Relaxed surfaces of ZrCl2 (R3m)

Miller indices refer to the conventional cell with roughly a = 3.4 Å, c = 18.7 Å. A slab's termination, or an adsorbate's site, needn't be the most stable one. Unless it was free, the lattice is the bulk crystal's, which may come from another functional.

A (11-20) slab (12 Cl and 6 Zr atoms), relaxed in r2SCAN:
18
Lattice="5.7932 0 0 1.9311 6.2997 0 0 0 23.3617" pbc="T T F"
Cl 3.892 1.677 7.23
Cl 5.864 4.626 7.216
Zr 5.708 0.013 7.69
Zr 4.806 6.299 9.027
Cl 2.936 4.549 9.14
Cl 1.001 1.756 9.16
Cl 3.832 1.692 10.803
Cl 5.763 4.597 10.801
Zr 7.716 6.294 10.834
Zr 4.819 6.294 12.527
Cl 0.936 1.692 12.558
Cl 2.867 4.597 12.561
Cl 3.897 1.756 14.201
Cl 5.833 4.549 14.222
Zr 7.703 6.299 14.335
Zr 2.811 0.013 15.672
Cl 0.995 1.677 16.132
Cl 2.967 4.626 16.146

A (11-20) slab with H added as an adsorbate (24 Cl, 1 H and 12 Zr atoms, net moment 1 μB), relaxed in r2SCAN with the first 18 atoms held:
37
Lattice="-3.8621 6.2997 0 -7.7242 -6.2997 0 0 0 23.3617" pbc="T T F"
Cl -7.654 -1.674 5.966
Cl -7.694 1.677 5.98
Cl -1.901 1.677 5.98
Cl -5.723 4.626 5.966
Zr -5.879 0.013 6.44
Zr -0.086 0.013 6.44
Zr -8.711 -0.001 7.777
Zr -2.918 -0.001 7.777
Cl -6.723 -4.544 7.91
Cl -4.788 -1.75 7.89
Cl -4.792 1.756 7.91
Cl -2.857 4.549 7.89
Cl -7.754 -1.703 9.551
Zr -5.802 -0.006 9.584
Zr -0.009 -0.006 9.584
Cl -7.754 1.692 9.553
Cl -1.961 1.692 9.553
Cl -5.823 4.597 9.551
Cl -6.812 -4.637 11.339
Cl -4.849 -1.705 11.297
Zr -8.699 -0.006 11.271
Zr -2.891 -0.006 11.306
Cl -4.846 1.696 11.292
Cl -2.952 4.627 11.346
Cl -7.678 -1.763 12.928
Cl -7.688 1.77 12.908
Zr -5.823 0.003 13.013
Cl -1.945 1.8 12.959
Cl -5.803 4.51 12.987
Zr -0.069 0 13.157
Zr -8.746 0.012 14.38
Zr -2.988 0.025 14.507
Cl -6.64 -4.57 14.825
Cl -10.469 -1.716 14.864
Cl -4.834 -1.623 14.894
H -1.082 0.006 14.918
Cl -4.873 1.649 14.883

A (11-20) slab with H added as an adsorbate (24 Cl, 1 H and 12 Zr atoms, net moment 1 μB), relaxed in r2SCAN with the first 18 atoms held:
37
Lattice="-3.8621 6.2997 0 -7.7242 -6.2997 0 0 0 23.3617" pbc="T T F"
Cl -7.654 -1.674 5.966
Cl -7.694 1.677 5.98
Cl -1.901 1.677 5.98
Cl -5.723 4.626 5.966
Zr -5.879 0.013 6.44
Zr -0.086 0.013 6.44
Zr -8.711 -0.001 7.777
Zr -2.918 -0.001 7.777
Cl -6.723 -4.544 7.91
Cl -4.788 -1.75 7.89
Cl -4.792 1.756 7.91
Cl -2.857 4.549 7.89
Cl -7.754 -1.703 9.551
Zr -5.802 -0.006 9.584
Zr -0.009 -0.006 9.584
Cl -7.754 1.692 9.553
Cl -1.961 1.692 9.553
Cl -5.823 4.597 9.551
Cl -6.782 -4.609 11.308
Cl -4.865 -1.713 11.306
Zr -8.696 -0.003 11.294
Zr -2.909 -0.007 11.266
Cl -4.866 1.697 11.3
Cl -2.915 4.602 11.311
Cl -1.914 1.753 12.934
Cl -5.773 4.536 12.947
Cl -7.712 -1.722 13.037
Zr -0.036 -0.005 13.042
Cl -7.722 1.679 13.027
Zr -5.765 -0.004 13.062
Zr -3.01 0.002 14.401
Zr -8.796 -0.029 14.626
Cl -6.813 -4.68 14.84
Cl -4.788 1.691 14.836
Cl -4.791 -1.686 14.862
Cl -2.926 4.635 14.925
H -7.894 0.988 15.906

A (11-20) slab with H added as an adsorbate (24 Cl, 1 H and 12 Zr atoms, net moment 1 μB), relaxed in r2SCAN with the first 18 atoms held:
37
Lattice="-3.8621 6.2997 0 -7.7242 -6.2997 0 0 0 23.3617" pbc="T T F"
Cl -7.654 -1.674 5.966
Cl -7.694 1.677 5.98
Cl -1.901 1.677 5.98
Cl -5.723 4.626 5.966
Zr -5.879 0.013 6.44
Zr -0.086 0.013 6.44
Zr -8.711 -0.001 7.777
Zr -2.918 -0.001 7.777
Cl -6.723 -4.544 7.91
Cl -4.788 -1.75 7.89
Cl -4.792 1.756 7.91
Cl -2.857 4.549 7.89
Cl -7.754 -1.703 9.551
Zr -5.802 -0.006 9.584
Zr -0.009 -0.006 9.584
Cl -7.754 1.692 9.553
Cl -1.961 1.692 9.553
Cl -5.823 4.597 9.551
Cl -6.79 -4.581 11.287
Cl -4.844 -1.702 11.303
Zr -8.713 -0.006 11.288
Zr -2.914 -0.006 11.255
Cl -4.847 1.689 11.301
Cl -2.926 4.572 11.29
Cl -7.688 -1.732 13.014
Zr -0.031 -0.001 13.015
Cl -7.691 1.733 12.992
Cl -1.94 1.731 12.989
Cl -5.795 4.567 13
Zr -5.736 -0.003 13.062
Zr -8.866 0.014 14.457
Zr -2.853 0.009 14.625
Cl -4.774 -1.655 14.804
Cl -4.806 1.647 14.792
Cl -6.785 -4.632 14.869
Cl -2.893 4.642 14.878
H -2.649 0.107 16.499

A (11-20) slab with H added as an adsorbate (24 Cl, 1 H and 12 Zr atoms, net moment 1 μB), relaxed in HSE06+D4 with the first 18 atoms held:
37
Lattice="-3.8621 6.2997 0 -7.7242 -6.2997 0 0 0 23.3617" pbc="T T F"
Cl -7.654 -1.674 5.966
Cl -7.694 1.677 5.98
Cl -1.901 1.677 5.98
Cl -5.723 4.626 5.966
Zr -5.879 0.013 6.44
Zr -0.086 0.013 6.44
Zr -8.711 -0.001 7.777
Zr -2.918 -0.001 7.777
Cl -6.723 -4.544 7.91
Cl -4.788 -1.75 7.89
Cl -4.792 1.756 7.91
Cl -2.857 4.549 7.89
Cl -7.754 -1.703 9.551
Zr -5.802 -0.006 9.584
Zr -0.009 -0.006 9.584
Cl -7.754 1.692 9.553
Cl -1.961 1.692 9.553
Cl -5.823 4.597 9.551
Zr -8.703 -0.005 11.227
Cl -6.807 -4.645 11.304
Cl -4.849 -1.69 11.275
Zr -2.892 -0.006 11.267
Cl -4.844 1.68 11.268
Cl -2.946 4.635 11.309
Cl -7.68 -1.74 12.873
Cl -7.688 1.749 12.855
Cl -1.94 1.78 12.897
Cl -5.802 4.525 12.923
Zr -5.834 0.004 12.965
Zr -0.065 -0.001 13.085
Zr -8.74 0.013 14.332
Zr -2.985 0.021 14.44
Cl -6.639 -4.581 14.731
Cl -10.47 -1.704 14.768
Cl -4.843 -1.615 14.82
H -1.07 0.007 14.841
Cl -4.878 1.639 14.81

A (11-20) slab (24 Cl and 12 Zr atoms), relaxed in HSE06+D4 with the first 18 atoms held:
36
Lattice="-3.8621 6.2997 0 -7.7242 -6.2997 0 0 0 23.3617" pbc="T T F"
Cl -7.654 -1.674 5.966
Cl -7.694 1.677 5.98
Cl -1.901 1.677 5.98
Cl -5.723 4.626 5.966
Zr -5.879 0.013 6.44
Zr -0.086 0.013 6.44
Zr -8.711 -0.001 7.777
Zr -2.918 -0.001 7.777
Cl -6.723 -4.544 7.91
Cl -4.788 -1.75 7.89
Cl -4.792 1.756 7.91
Cl -2.857 4.549 7.89
Cl -7.754 -1.703 9.551
Zr -5.802 -0.006 9.584
Zr -0.009 -0.006 9.584
Cl -7.754 1.692 9.553
Cl -1.961 1.692 9.553
Cl -5.823 4.597 9.551
Zr -8.702 -0.005 11.241
Zr -2.909 -0.005 11.241
Cl -6.783 -4.617 11.276
Cl -4.852 -1.694 11.279
Cl -4.852 1.683 11.276
Cl -2.921 4.606 11.279
Cl -7.683 -1.742 12.912
Cl -7.688 1.747 12.892
Cl -1.895 1.747 12.892
Cl -5.752 4.558 12.912
Zr -5.827 -0.001 13.016
Zr -0.033 -0.001 13.016
Zr -8.756 0.012 14.361
Zr -2.963 0.012 14.361
Cl -6.719 -4.641 14.802
Cl -10.544 -1.655 14.814
Cl -4.75 -1.655 14.814
Cl -4.788 1.658 14.802
